Relaxed surfaces of Hf5ZrN3 (C2/m)

Miller indices refer to the conventional cell with roughly a = 10.0 Å, b = 7.6 Å, c = 8.3 Å, beta = 116.2°. A slab's termination, or an adsorbate's site, needn't be the most stable one. Unless it was free, the lattice is the bulk crystal's, which may come from another functional.

A (001) slab with H added as an adsorbate (1 H, 20 Hf, 12 N and 4 Zr atoms), relaxed in r2SCAN with the first 18 atoms held:
37
Lattice="6.2563 0 0 -1.7282 6.0128 0 0 0 28.8154" pbc="T T F"
N -0.337 4.965 6.666
Hf 4.651 1.209 7.391
N 2.962 2.481 7.359
Hf 1.538 0.783 7.561
Zr 1.118 3.869 7.636
Hf 4.201 4.318 7.561
N 6.033 0.168 8.725
Hf 2.96 2.482 9.746
Hf -0.174 2.056 9.956
N 1.165 3.834 9.956
Hf 2.505 5.612 9.956
Hf -0.624 5.181 10.189
N 4.306 1.468 11.19
Zr 1.253 3.768 12.206
Hf 2.532 0.881 12.422
Hf 4.38 3.336 12.422
N -0.552 5.127 12.431
Hf 5.664 0.446 12.653
N 2.612 2.745 13.653
Hf -0.433 5.037 14.675
N 5.78 0.358 14.889
Hf 0.854 2.147 14.891
Hf 2.701 4.599 14.891
Zr 3.973 1.72 15.115
N 0.92 4.018 16.117
Hf 5.848 0.308 17.149
N 4.076 1.642 17.381
Hf -0.868 3.435 17.384
Hf 0.987 5.899 17.384
Hf 2.267 3.005 17.562
N -0.785 5.302 18.543
Zr 4.111 1.616 19.582
Hf 1.071 1.149 19.759
Hf 3.72 4.666 19.759
N 2.285 2.99 19.948
Hf 0.568 4.283 19.956
H -0.941 5.42 20.983

A (001) slab with H added as an adsorbate (1 H, 20 Hf, 12 N and 4 Zr atoms), relaxed in r2SCAN with the first 18 atoms held:
37
Lattice="6.2563 0 0 -1.7282 6.0128 0 0 0 28.8154" pbc="T T F"
N -0.337 4.965 6.666
Hf 4.651 1.209 7.391
N 2.962 2.481 7.359
Hf 1.538 0.783 7.561
Zr 1.118 3.869 7.636
Hf 4.201 4.318 7.561
N 6.033 0.168 8.725
Hf 2.96 2.482 9.746
Hf -0.174 2.056 9.956
N 1.165 3.834 9.956
Hf 2.505 5.612 9.956
Hf -0.624 5.181 10.189
N 4.306 1.468 11.19
Zr 1.253 3.768 12.206
Hf 2.532 0.881 12.422
Hf 4.38 3.336 12.422
N -0.552 5.127 12.431
Hf 5.664 0.446 12.653
N 2.613 2.746 13.653
Hf -0.432 5.039 14.676
N 5.78 0.358 14.885
Hf 0.854 2.146 14.891
Hf 2.703 4.597 14.894
Zr 3.972 1.719 15.117
N 0.918 4.021 16.115
Hf 5.847 0.312 17.142
N 4.078 1.64 17.385
Hf -0.87 3.43 17.382
Hf 0.993 5.9 17.388
Hf 2.266 3.002 17.564
N -0.787 5.303 18.594
Zr 4.152 1.588 19.617
Hf 1.069 1.183 19.74
Hf 3.683 4.659 19.736
Hf 0.571 4.276 19.927
N 2.319 2.964 19.96
H 5.627 0.473 20.657

A (001) slab with N added as an adsorbate (20 Hf, 13 N and 4 Zr atoms), relaxed in r2SCAN with the first 18 atoms held:
37
Lattice="6.2563 0 0 -1.7282 6.0128 0 0 0 28.8154" pbc="T T F"
N -0.337 4.965 6.666
Hf 4.651 1.209 7.391
N 2.962 2.481 7.359
Hf 1.538 0.783 7.561
Zr 1.118 3.869 7.636
Hf 4.201 4.318 7.561
N 6.033 0.168 8.725
Hf 2.96 2.482 9.746
Hf -0.174 2.056 9.956
N 1.165 3.834 9.956
Hf 2.505 5.612 9.956
Hf -0.624 5.181 10.189
N 4.306 1.468 11.19
Zr 1.253 3.768 12.206
Hf 2.532 0.881 12.422
Hf 4.38 3.336 12.422
N -0.552 5.127 12.431
Hf 5.664 0.446 12.653
N 2.609 2.741 13.657
Hf -0.467 5.002 14.679
Hf 2.664 4.643 14.849
N 5.774 0.353 14.896
Hf 0.902 2.127 14.946
Zr 4.032 1.795 15.123
N 0.924 4.029 16.115
Hf 5.791 0.214 17.15
Hf 0.932 5.991 17.263
N 4.1 1.674 17.389
Hf 2.399 3.156 17.548
Hf -0.724 3.388 17.482
N -0.699 5.44 18.604
Hf 0.937 1.457 19.636
Zr 4.07 1.54 19.611
N 2.423 3.084 19.948
Hf 0.802 4.525 19.929
Hf 3.979 4.585 19.854
N -0.675 3.027 20.014

A (001) slab with N added as an adsorbate (20 Hf, 13 N and 4 Zr atoms), relaxed in r2SCAN with the first 18 atoms held:
37
Lattice="6.2563 0 0 -1.7282 6.0128 0 0 0 28.8154" pbc="T T F"
N 2.284 2.991 6.319
Hf 0.561 4.289 6.361
Hf 1.047 1.18 6.58
Hf 3.683 4.68 6.58
Zr 4.11 1.616 6.709
N -0.787 5.304 7.726
Hf 2.26 3.009 8.73
N 4.073 1.644 8.931
Hf -0.872 3.432 8.927
Hf 0.989 5.903 8.927
Hf 5.842 0.312 9.162
N 0.918 4.02 10.181
Zr 3.972 1.72 11.197
N 5.777 0.361 11.422
Hf 0.844 2.152 11.413
Hf 2.693 4.607 11.413
Hf -0.439 5.042 11.644
N 2.612 2.744 12.653
Hf 5.69 0.488 13.661
Hf 2.573 0.837 13.834
Hf 4.328 3.356 13.93
N -0.552 5.131 13.891
Zr 1.205 3.688 14.117
N 4.315 1.45 15.107
Hf -0.566 5.262 16.076
Hf 2.561 5.501 16.268
N 1.127 3.814 16.434
Hf -0.305 2.108 16.491
Hf 2.851 2.319 16.544
N 5.958 0.012 17.561
Zr 1.159 3.977 18.712
Hf 4.337 4.101 18.721
Hf 1.25 0.887 18.86
Hf 4.41 0.987 18.902
N -0.347 2.368 18.896
N 2.813 2.397 18.941
N -0.322 5.084 19.674

A (001) slab (20 Hf, 12 N and 4 Zr atoms), relaxed in r2SCAN with the first 18 atoms held:
36
Lattice="6.2563 0 0 -1.7282 6.0128 0 0 0 28.8154" pbc="T T F"
N -0.337 4.965 6.666
Hf 4.651 1.209 7.391
N 2.962 2.481 7.359
Hf 1.538 0.783 7.561
Zr 1.118 3.869 7.636
Hf 4.201 4.318 7.561
N 6.033 0.168 8.725
Hf 2.96 2.482 9.746
Hf -0.174 2.056 9.956
N 1.165 3.834 9.956
Hf 2.505 5.612 9.956
Hf -0.624 5.181 10.189
N 4.306 1.468 11.19
Zr 1.253 3.768 12.206
Hf 2.532 0.881 12.422
Hf 4.38 3.336 12.422
N -0.552 5.127 12.431
Hf 5.664 0.446 12.653
N 2.611 2.745 13.656
Hf -0.434 5.039 14.677
N 5.779 0.361 14.886
Hf 0.855 2.149 14.894
Hf 2.7 4.601 14.894
Zr 3.974 1.719 15.116
N 0.921 4.019 16.114
Hf 5.849 0.307 17.146
N 4.077 1.644 17.378
Hf -0.866 3.431 17.383
Hf 0.994 5.901 17.381
Hf 2.265 3.008 17.576
N -0.78 5.301 18.584
Zr 4.117 1.616 19.599
Hf 1.053 1.179 19.726
Hf 3.687 4.678 19.727
Hf 0.566 4.287 19.946
N 2.29 2.989 19.988

A (001) slab with OH added as an adsorbate (1 H, 20 Hf, 12 N, 1 O and 4 Zr atoms), relaxed in r2SCAN with the first 18 atoms held:
38
Lattice="6.2563 0 0 -1.7282 6.0128 0 0 0 28.8154" pbc="T T F"
N -0.337 4.965 6.666
Hf 4.651 1.209 7.391
N 2.962 2.481 7.359
Hf 1.538 0.783 7.561
Zr 1.118 3.869 7.636
Hf 4.201 4.318 7.561
N 6.033 0.168 8.725
Hf 2.96 2.482 9.746
Hf -0.174 2.056 9.956
N 1.165 3.834 9.956
Hf 2.505 5.612 9.956
Hf -0.624 5.181 10.189
N 4.306 1.468 11.19
Zr 1.253 3.768 12.206
Hf 2.532 0.881 12.422
Hf 4.38 3.336 12.422
N -0.552 5.127 12.431
Hf 5.664 0.446 12.653
N 2.612 2.744 13.651
Hf -0.431 5.036 14.676
N 5.779 0.36 14.891
Hf 0.854 2.147 14.887
Hf 2.701 4.598 14.887
Zr 3.973 1.72 15.115
N 0.919 4.019 16.119
Hf 5.856 0.303 17.154
N 4.079 1.639 17.366
Hf -0.862 3.433 17.4
Hf 0.992 5.891 17.401
Hf 2.27 3 17.548
N -0.781 5.299 18.558
Zr 4.114 1.615 19.559
Hf 1.062 1.175 19.753
Hf 3.689 4.669 19.751
N 2.298 2.979 19.913
Hf 0.599 4.257 19.984
O -0.924 5.406 21.116
H -1.046 5.5 22.064

A (001) slab with OH added as an adsorbate (1 H, 20 Hf, 12 N, 1 O and 4 Zr atoms), relaxed in r2SCAN with the first 18 atoms held:
38
Lattice="6.2563 0 0 -1.7282 6.0128 0 0 0 28.8154" pbc="T T F"
N 2.284 2.991 6.319
Hf 0.561 4.289 6.361
Hf 1.047 1.18 6.58
Hf 3.683 4.68 6.58
Zr 4.11 1.616 6.709
N -0.787 5.304 7.726
Hf 2.26 3.009 8.73
N 4.073 1.644 8.931
Hf -0.872 3.432 8.927
Hf 0.989 5.903 8.927
Hf 5.842 0.312 9.162
N 0.918 4.02 10.181
Zr 3.972 1.72 11.197
N 5.777 0.361 11.422
Hf 0.844 2.152 11.413
Hf 2.693 4.607 11.413
Hf -0.439 5.042 11.644
N 2.612 2.744 12.653
Hf 5.683 0.488 13.663
Hf 2.572 0.839 13.833
Hf 4.325 3.356 13.93
N -0.555 5.131 13.886
Zr 1.209 3.694 14.113
N 4.299 1.451 15.12
Hf -0.564 5.256 16.076
Hf 2.551 5.507 16.284
N 1.126 3.814 16.4
Hf -0.272 2.081 16.482
Hf 2.837 2.314 16.564
N 5.98 0.081 17.596
Hf 4.246 4.126 18.589
Zr 1.165 3.948 18.658
Hf 1.321 0.759 18.919
N 2.849 2.369 18.935
Hf 4.486 1.012 18.964
N -0.424 4.82 19.647
O -0.221 1.2 20.405
H 6.064 0.567 21.133

A (001) slab with O added as an adsorbate (20 Hf, 12 N, 1 O and 4 Zr atoms), relaxed in r2SCAN with the first 18 atoms held:
37
Lattice="6.2563 0 0 -1.7282 6.0128 0 0 0 28.8154" pbc="T T F"
N -0.337 4.965 6.666
Hf 4.651 1.209 7.391
N 2.962 2.481 7.359
Hf 1.538 0.783 7.561
Zr 1.118 3.869 7.636
Hf 4.201 4.318 7.561
N 6.033 0.168 8.725
Hf 2.96 2.482 9.746
Hf -0.174 2.056 9.956
N 1.165 3.834 9.956
Hf 2.505 5.612 9.956
Hf -0.624 5.181 10.189
N 4.306 1.468 11.19
Zr 1.253 3.768 12.206
Hf 2.532 0.881 12.422
Hf 4.38 3.336 12.422
N -0.552 5.127 12.431
Hf 5.664 0.446 12.653
N 2.612 2.744 13.656
Hf -0.432 5.035 14.663
N 5.779 0.359 14.892
Hf 0.854 2.145 14.896
Hf 2.7 4.601 14.894
Zr 3.974 1.721 15.122
N 0.919 4.019 16.119
Hf 5.845 0.306 17.158
N 4.075 1.643 17.377
Hf -0.86 3.431 17.382
Hf 0.99 5.896 17.377
Hf 2.265 3.01 17.582
N -0.779 5.3 18.491
Zr 4.111 1.611 19.557
Hf 1.07 1.119 19.828
Hf 3.754 4.675 19.832
N 2.305 2.978 19.953
Hf 0.559 4.3 20.002
O -0.907 5.401 21.018

A (001) slab with O added as an adsorbate (20 Hf, 12 N, 1 O and 4 Zr atoms), relaxed in r2SCAN with the first 18 atoms held:
37
Lattice="6.2563 0 0 -1.7282 6.0128 0 0 0 28.8154" pbc="T T F"
N -0.337 4.965 6.666
Hf 4.651 1.209 7.391
N 2.962 2.481 7.359
Hf 1.538 0.783 7.561
Zr 1.118 3.869 7.636
Hf 4.201 4.318 7.561
N 6.033 0.168 8.725
Hf 2.96 2.482 9.746
Hf -0.174 2.056 9.956
N 1.165 3.834 9.956
Hf 2.505 5.612 9.956
Hf -0.624 5.181 10.189
N 4.306 1.468 11.19
Zr 1.253 3.768 12.206
Hf 2.532 0.881 12.422
Hf 4.38 3.336 12.422
N -0.552 5.127 12.431
Hf 5.664 0.446 12.653
N 2.609 2.74 13.658
Hf -0.462 5.007 14.675
N 5.774 0.359 14.898
Hf 0.9 2.127 14.931
Hf 2.671 4.637 14.854
Zr 4.022 1.782 15.12
N 0.923 4.032 16.116
Hf 5.777 0.223 17.161
Hf 0.926 6.002 17.286
N 4.102 1.688 17.384
Hf -0.75 3.422 17.46
Hf 2.388 3.16 17.557
N -0.734 5.335 18.591
Hf 1.04 1.37 19.561
Zr 4.059 1.437 19.635
N 2.416 3.017 19.881
Hf 3.879 4.667 19.899
Hf 0.824 4.569 19.984
O 2.34 5.71 20.791

A (001) slab with O added as an adsorbate (20 Hf, 12 N, 1 O and 4 Zr atoms), relaxed in r2SCAN with the first 18 atoms held:
37
Lattice="6.2563 0 0 -1.7282 6.0128 0 0 0 28.8154" pbc="T T F"
N 2.284 2.991 6.319
Hf 0.561 4.289 6.361
Hf 1.047 1.18 6.58
Hf 3.683 4.68 6.58
Zr 4.11 1.616 6.709
N -0.787 5.304 7.726
Hf 2.26 3.009 8.73
N 4.073 1.644 8.931
Hf -0.872 3.432 8.927
Hf 0.989 5.903 8.927
Hf 5.842 0.312 9.162
N 0.918 4.02 10.181
Zr 3.972 1.72 11.197
N 5.777 0.361 11.422
Hf 0.844 2.152 11.413
Hf 2.693 4.607 11.413
Hf -0.439 5.042 11.644
N 2.612 2.744 12.653
Hf 5.648 0.443 13.663
Hf 2.534 0.884 13.889
Hf 4.382 3.334 13.882
N -0.563 5.135 13.883
Zr 1.272 3.769 14.103
N 4.306 1.461 15.123
Hf -0.612 5.183 16.06
Hf -0.14 2.071 16.326
N 1.148 3.861 16.443
Hf 2.496 5.591 16.386
Hf 2.961 2.468 16.56
N 6.079 0.188 17.595
Hf 4.155 4.34 18.713
Hf 1.618 0.731 18.833
Zr 1.079 3.701 18.761
N 3.033 2.473 18.936
Hf 4.836 1.335 18.977
N -0.38 4.883 19.621
O 0.302 1.897 19.881

A (001) slab with S added as an adsorbate (20 Hf, 12 N, 1 S and 4 Zr atoms), relaxed in r2SCAN with the first 18 atoms held:
37
Lattice="6.2563 0 0 -1.7282 6.0128 0 0 0 28.8154" pbc="T T F"
N -0.337 4.965 6.666
Hf 4.651 1.209 7.391
N 2.962 2.481 7.359
Hf 1.538 0.783 7.561
Zr 1.118 3.869 7.636
Hf 4.201 4.318 7.561
N 6.033 0.168 8.725
Hf 2.96 2.482 9.746
Hf -0.174 2.056 9.956
N 1.165 3.834 9.956
Hf 2.505 5.612 9.956
Hf -0.624 5.181 10.189
N 4.306 1.468 11.19
Zr 1.253 3.768 12.206
Hf 2.532 0.881 12.422
Hf 4.38 3.336 12.422
N -0.552 5.127 12.431
Hf 5.664 0.446 12.653
N 2.609 2.742 13.658
Hf -0.454 5.019 14.68
N 5.779 0.354 14.904
Hf 0.884 2.134 14.927
Hf 2.677 4.629 14.867
Zr 4.01 1.757 15.113
N 0.937 4.032 16.115
Hf 5.807 0.247 17.173
Hf 0.935 5.972 17.305
N 4.083 1.658 17.382
Hf -0.788 3.415 17.404
Hf 2.358 3.104 17.564
N -0.725 5.35 18.625
Zr 4.09 1.523 19.631
Hf 0.999 1.36 19.722
Hf 3.917 4.593 19.841
N 2.395 3.051 19.857
Hf 0.792 4.504 19.959
S -0.694 2.964 21.247

A (001) slab with S added as an adsorbate (20 Hf, 12 N, 1 S and 4 Zr atoms), relaxed in r2SCAN with the first 18 atoms held:
37
Lattice="6.2563 0 0 -1.7282 6.0128 0 0 0 28.8154" pbc="T T F"
N -0.337 4.965 6.666
Hf 4.651 1.209 7.391
N 2.962 2.481 7.359
Hf 1.538 0.783 7.561
Zr 1.118 3.869 7.636
Hf 4.201 4.318 7.561
N 6.033 0.168 8.725
Hf 2.96 2.482 9.746
Hf -0.174 2.056 9.956
N 1.165 3.834 9.956
Hf 2.505 5.612 9.956
Hf -0.624 5.181 10.189
N 4.306 1.468 11.19
Zr 1.253 3.768 12.206
Hf 2.532 0.881 12.422
Hf 4.38 3.336 12.422
N -0.552 5.127 12.431
Hf 5.664 0.446 12.653
N 2.613 2.745 13.655
Hf -0.419 5.054 14.676
N 5.781 0.361 14.889
Hf 0.832 2.157 14.873
Hf 2.715 4.585 14.909
Zr 3.951 1.688 15.118
N 0.918 4.014 16.124
Hf 5.879 0.327 17.15
Hf -0.914 3.445 17.338
N 4.066 1.63 17.363
Hf 1.01 5.862 17.422
Hf 2.226 2.952 17.559
N -0.8 5.272 18.562
Zr 4.158 1.655 19.546
Hf 3.627 4.651 19.733
Hf 1.087 1.129 19.807
N 2.267 2.952 19.936
Hf 0.473 4.17 20.004
S -1.04 5.403 21.623

A (001) slab with CO added as an adsorbate (1 C, 20 Hf, 12 N, 1 O and 4 Zr atoms), relaxed in r2SCAN with the first 18 atoms held:
38
Lattice="6.2563 0 0 -1.7282 6.0128 0 0 0 28.8154" pbc="T T F"
N -0.337 4.965 6.666
Hf 4.651 1.209 7.391
N 2.962 2.481 7.359
Hf 1.538 0.783 7.561
Zr 1.118 3.869 7.636
Hf 4.201 4.318 7.561
N 6.033 0.168 8.725
Hf 2.96 2.482 9.746
Hf -0.174 2.056 9.956
N 1.165 3.834 9.956
Hf 2.505 5.612 9.956
Hf -0.624 5.181 10.189
N 4.306 1.468 11.19
Zr 1.253 3.768 12.206
Hf 2.532 0.881 12.422
Hf 4.38 3.336 12.422
N -0.552 5.127 12.431
Hf 5.664 0.446 12.653
N 2.611 2.737 13.657
Hf -0.472 4.994 14.681
Hf 2.66 4.652 14.836
N 5.779 0.355 14.912
Hf 0.916 2.122 14.946
Zr 4.041 1.803 15.123
N 0.921 4.032 16.117
Hf 2.644 0.003 17.246
Hf 5.782 0.198 17.169
N 4.107 1.688 17.364
Hf 2.43 3.187 17.524
Hf -0.694 3.399 17.532
N -0.68 5.433 18.64
Hf 0.991 1.524 19.583
Zr 4.071 1.506 19.589
N 2.469 3.109 19.875
Hf 4.01 4.575 19.933
Hf 0.872 4.57 19.983
C -0.635 2.913 20.26
O -0.708 4.073 21.235

A (001) slab (10 Hf, 6 N and 2 Zr atoms), relaxed in RPBE with the first 11 atoms held:
18
Lattice="6.3206 0 0 -1.7343 6.078 0 0 0 21.4624" pbc="T T F"
N -0.604 5.225 6.324
Hf 5.703 0.466 6.379
Hf 2.527 0.858 6.598
Hf 4.455 3.412 6.598
Zr 1.229 3.842 6.725
N 4.342 1.493 7.73
Hf -0.621 5.238 8.738
Hf -0.169 2.081 8.971
N 1.185 3.875 8.971
Hf 2.539 5.67 8.971
Hf 2.99 2.513 9.204
N 6.103 0.164 10.235
Zr 1.125 3.921 11.308
Hf 1.568 0.775 11.4
Hf 4.271 4.357 11.4
Hf 4.697 1.225 11.553
N 2.985 2.517 11.631
N -0.321 5.011 12.344

A (001) slab with H added as an adsorbate (1 H, 10 Hf, 6 N and 2 Zr atoms), relaxed in RPBE with the first 7 atoms held:
19
Lattice="6.3206 0 0 -1.7343 6.078 0 0 0 21.4624" pbc="T T F"
N -0.335 5.022 6.626
N 2.97 2.528 7.334
Hf 4.68 1.238 7.409
Hf 1.549 0.786 7.57
Hf 4.256 4.373 7.57
Zr 1.113 3.93 7.659
N 6.071 0.188 8.745
Hf 2.969 2.529 9.785
N 1.16 3.894 9.949
Hf -0.197 2.127 9.989
Hf 2.487 5.684 9.989
Hf -0.668 5.273 10.269
N 4.318 1.511 11.194
Zr 1.199 3.864 12.205
Hf 2.542 0.864 12.419
Hf 4.453 3.397 12.419
Hf 5.672 0.49 12.609
N -0.628 5.244 12.642
H 4.164 1.627 13.656

A (001) slab with H added as an adsorbate (1 H, 10 Hf, 6 N and 2 Zr atoms), relaxed in RPBE with the first 7 atoms held:
19
Lattice="6.3206 0 0 -1.7343 6.078 0 0 0 21.4624" pbc="T T F"
N -0.335 5.022 6.626
N 2.97 2.528 7.334
Hf 4.68 1.238 7.409
Hf 1.549 0.786 7.57
Hf 4.256 4.373 7.57
Zr 1.113 3.93 7.659
N 6.071 0.188 8.745
Hf 2.972 2.534 9.775
Hf -0.185 2.126 9.992
N 1.162 3.894 9.958
Hf 2.484 5.679 9.98
Hf -0.663 5.26 10.264
N 4.312 1.514 11.249
Zr 1.242 3.841 12.251
Hf 2.498 0.855 12.38
Hf 4.458 3.427 12.391
Hf 5.669 0.474 12.572
N -0.596 5.216 12.625
H 2.712 2.722 13.292

A (001) slab with H added as an adsorbate (1 H, 10 Hf, 6 N and 2 Zr atoms), relaxed in RPBE with the first 7 atoms held:
19
Lattice="6.3206 0 0 -1.7343 6.078 0 0 0 21.4624" pbc="T T F"
N -0.335 5.022 6.626
N 2.97 2.528 7.334
Hf 4.68 1.238 7.409
Hf 1.549 0.786 7.57
Hf 4.256 4.373 7.57
Zr 1.113 3.93 7.659
N 6.071 0.188 8.745
Hf 2.933 2.48 9.773
Hf -0.232 2.169 9.926
N 1.162 3.897 9.958
Hf 2.544 5.65 10.04
Hf -0.6 5.35 10.278
N 4.34 1.528 11.246
Zr 1.14 3.745 12.246
Hf 4.389 3.564 12.305
Hf 2.626 0.861 12.427
Hf 5.819 0.688 12.588
N -0.586 5.26 12.633
H 1.06 1.864 13.391

A (001) slab with OH added as an adsorbate (1 H, 10 Hf, 6 N, 1 O and 2 Zr atoms), relaxed in RPBE with the first 7 atoms held:
20
Lattice="6.3206 0 0 -1.7343 6.078 0 0 0 21.4624" pbc="T T F"
N -0.335 5.022 6.626
N 2.97 2.528 7.334
Hf 4.68 1.238 7.409
Hf 1.549 0.786 7.57
Hf 4.256 4.373 7.57
Zr 1.113 3.93 7.659
N 6.071 0.188 8.745
Hf 2.98 2.52 9.789
N 1.166 3.889 9.931
Hf -0.19 2.118 10.006
Hf 2.499 5.679 10.009
Hf -0.662 5.27 10.25
N 4.322 1.509 11.219
Zr 1.199 3.862 12.179
Hf 2.509 0.866 12.411
Hf 4.441 3.431 12.409
Hf 5.707 0.467 12.637
N -0.62 5.238 12.614
O 4.17 1.625 13.812
H 4.044 1.721 14.768

A (001) slab with OH added as an adsorbate (1 H, 10 Hf, 6 N, 1 O and 2 Zr atoms), relaxed in RPBE with the first 11 atoms held:
20
Lattice="6.3206 0 0 -1.7343 6.078 0 0 0 21.4624" pbc="T T F"
N -0.604 5.225 6.324
Hf 5.703 0.466 6.379
Hf 2.527 0.858 6.598
Hf 4.455 3.412 6.598
Zr 1.229 3.842 6.725
N 4.342 1.493 7.73
Hf -0.621 5.238 8.738
Hf -0.169 2.081 8.971
N 1.185 3.875 8.971
Hf 2.539 5.67 8.971
Hf 2.99 2.513 9.204
N 6.12 0.181 10.258
Hf 1.665 0.745 11.303
Zr 1.072 3.855 11.272
Hf 4.238 4.457 11.514
Hf 4.742 1.282 11.622
N 3.014 2.566 11.598
N -0.246 5.058 12.352
O 3.293 5.781 13.052
H 3.896 5.925 13.804

A (001) slab with OH added as an adsorbate (1 H, 10 Hf, 6 N, 1 O and 2 Zr atoms), relaxed in RPBE with the first 11 atoms held:
20
Lattice="6.3206 0 0 -1.7343 6.078 0 0 0 21.4624" pbc="T T F"
N -0.604 5.225 6.324
Hf 5.703 0.466 6.379
Hf 2.527 0.858 6.598
Hf 4.455 3.412 6.598
Zr 1.229 3.842 6.725
N 4.342 1.493 7.73
Hf -0.621 5.238 8.738
Hf -0.169 2.081 8.971
N 1.185 3.875 8.971
Hf 2.539 5.67 8.971
Hf 2.99 2.513 9.204
N 6.094 0.171 10.259
Zr 1.119 3.925 11.264
Hf 1.59 0.734 11.369
Hf 4.316 4.348 11.369
N 2.969 2.529 11.578
Hf 4.699 1.223 11.664
N -0.301 4.997 12.385
O 5.542 0.588 13.347
H 6.218 0.078 13.821

A (001) slab (10 Hf, 6 N and 2 Zr atoms), relaxed in RPBE with the first 7 atoms held:
18
Lattice="6.3206 0 0 -1.7343 6.078 0 0 0 21.4624" pbc="T T F"
N -0.335 5.022 6.626
N 2.97 2.528 7.334
Hf 4.68 1.238 7.409
Hf 1.549 0.786 7.57
Hf 4.256 4.373 7.57
Zr 1.113 3.93 7.659
N 6.071 0.188 8.745
Hf 2.968 2.53 9.775
N 1.161 3.893 9.944
Hf -0.19 2.127 9.987
Hf 2.489 5.677 9.987
Hf -0.668 5.273 10.28
N 4.319 1.51 11.235
Zr 1.202 3.862 12.223
Hf 2.505 0.877 12.375
Hf 4.43 3.429 12.374
Hf 5.671 0.49 12.588
N -0.636 5.249 12.668

A (010) slab with H added as an adsorbate (1 H, 20 Hf, 12 N and 4 Zr atoms), relaxed in RPBE with the first 18 atoms held:
37
Lattice="8.3285 0 0 -3.8976 9.0659 0 0 0 21.9251" pbc="T T F"
Hf 3.508 1.523 6.41
Hf 2.215 4.533 6.414
Hf 0.923 7.543 6.41
N 0 0 7.73
N -1.294 3.048 7.733
N 5.725 6.018 7.733
N 4.164 0 7.836
Zr 6.267 0.905 7.78
Hf 0.757 2.118 7.789
Hf 4.969 3.925 7.785
Hf -0.538 5.14 7.785
Hf 3.673 6.948 7.789
Zr -1.836 8.16 7.78
N 2.862 3.022 7.861
N 1.569 6.044 7.861
Hf 3.509 1.508 9.367
Hf 2.215 4.533 9.368
Hf 0.921 7.558 9.367
Hf 0.016 0.016 10.034
Hf -1.274 3.037 10.049
Hf -2.575 6.039 10.043
N -3.23 7.564 11.527
Hf 5.585 0.618 11.607
N -0.621 1.517 11.573
Hf 1.478 2.425 11.642
Zr 4.294 3.63 11.611
N -1.923 4.548 11.601
Zr 0.191 5.453 11.649
Hf 3.006 6.666 11.612
N 3.523 1.491 11.685
N 2.237 4.536 11.699
N 0.933 7.594 11.693
Hf -1.134 8.462 11.66
Hf -1.281 3.019 13.007
Hf 5.706 6.064 13.007
Hf 4.422 9.045 12.997
H 3.932 7.067 13.672

A (010) slab with H added as an adsorbate (1 H, 20 Hf, 12 N and 4 Zr atoms), relaxed in RPBE with the first 18 atoms held:
37
Lattice="8.3285 0 0 -3.8976 9.0659 0 0 0 21.9251" pbc="T T F"
Hf 3.508 1.523 6.41
Hf 2.215 4.533 6.414
Hf 0.923 7.543 6.41
N 0 0 7.73
N -1.294 3.048 7.733
N 5.725 6.018 7.733
N 4.164 0 7.836
Zr 6.267 0.905 7.78
Hf 0.757 2.118 7.789
Hf 4.969 3.925 7.785
Hf -0.538 5.14 7.785
Hf 3.673 6.948 7.789
Zr -1.836 8.16 7.78
N 2.862 3.022 7.861
N 1.569 6.044 7.861
Hf 3.509 1.508 9.367
Hf 2.215 4.533 9.368
Hf 0.921 7.558 9.367
Hf 0.001 0.001 10.03
Hf -1.29 3.017 10.055
Hf 5.724 6.05 10.055
Hf 5.576 0.612 11.637
N -0.642 1.502 11.568
Hf 1.453 2.415 11.637
Zr 4.265 3.622 11.597
N -1.947 4.533 11.576
Zr 0.168 5.445 11.602
Hf 2.98 6.651 11.634
N -3.252 7.565 11.568
Hf -1.142 8.455 11.638
N 3.508 1.484 11.687
N 2.217 4.534 11.684
N 0.926 7.583 11.687
Hf 0.002 0 12.989
Hf 7.009 3.067 13.042
Hf 5.749 5.998 13.042
H 6.361 4.525 14.323

A (010) slab with OH added as an adsorbate (1 H, 20 Hf, 12 N, 1 O and 4 Zr atoms), relaxed in RPBE with the first 18 atoms held:
38
Lattice="8.3285 0 0 -3.8976 9.0659 0 0 0 21.9251" pbc="T T F"
Hf 3.508 1.523 6.41
Hf 2.215 4.533 6.414
Hf 0.923 7.543 6.41
N 0 0 7.73
N -1.294 3.048 7.733
N 5.725 6.018 7.733
N 4.164 0 7.836
Zr 6.267 0.905 7.78
Hf 0.757 2.118 7.789
Hf 4.969 3.925 7.785
Hf -0.538 5.14 7.785
Hf 3.673 6.948 7.789
Zr -1.836 8.16 7.78
N 2.862 3.022 7.861
N 1.569 6.044 7.861
Hf 3.509 1.508 9.367
Hf 2.215 4.533 9.368
Hf 0.921 7.558 9.367
Hf 0.001 0 10.031
Hf -1.289 3.014 10.059
Hf 5.721 6.052 10.059
Hf 5.575 0.613 11.642
N -0.641 1.502 11.572
Hf 1.457 2.417 11.635
Zr 4.265 3.62 11.551
N -1.948 4.533 11.62
Zr 0.167 5.445 11.552
Hf 2.974 6.649 11.634
N 5.073 7.564 11.572
Hf -1.144 8.454 11.642
N 3.51 1.481 11.683
N 2.216 4.533 11.677
N 0.922 7.585 11.683
Hf 0 0 12.992
Hf 7.019 3.044 13.062
Hf -2.588 6.022 13.062
O -1.948 4.533 14.529
H 6.373 4.532 15.497

A (010) slab with OH added as an adsorbate (1 H, 20 Hf, 12 N, 1 O and 4 Zr atoms), relaxed in RPBE with the first 18 atoms held:
38
Lattice="8.3285 0 0 -3.8976 9.0659 0 0 0 21.9251" pbc="T T F"
Hf 3.508 1.523 6.41
Hf 2.215 4.533 6.414
Hf 0.923 7.543 6.41
N 0 0 7.73
N -1.294 3.048 7.733
N 5.725 6.018 7.733
N 4.164 0 7.836
Zr 6.267 0.905 7.78
Hf 0.757 2.118 7.789
Hf 4.969 3.925 7.785
Hf -0.538 5.14 7.785
Hf 3.673 6.948 7.789
Zr -1.836 8.16 7.78
N 2.862 3.022 7.861
N 1.569 6.044 7.861
Hf 3.509 1.508 9.367
Hf 2.215 4.533 9.368
Hf 0.921 7.558 9.367
Hf -1.295 3.028 10.039
Hf -0.003 0.014 10.051
Hf -2.591 6.028 10.061
Hf 2.962 6.646 11.531
Hf -1.127 8.464 11.548
Hf 5.581 0.607 11.636
N -0.646 1.52 11.572
Hf 1.46 2.41 11.64
Zr 4.278 3.634 11.649
N -1.941 4.527 11.598
Zr 0.157 5.444 11.645
N -3.249 7.557 11.595
N 3.514 1.491 11.684
N 2.216 4.531 11.686
N 0.927 7.581 11.674
Hf -1.29 3.015 13.001
Hf -2.618 6.091 13.066
Hf -3.877 9.036 13.057
O 5.006 7.536 14.55
H 4.583 7.357 15.403
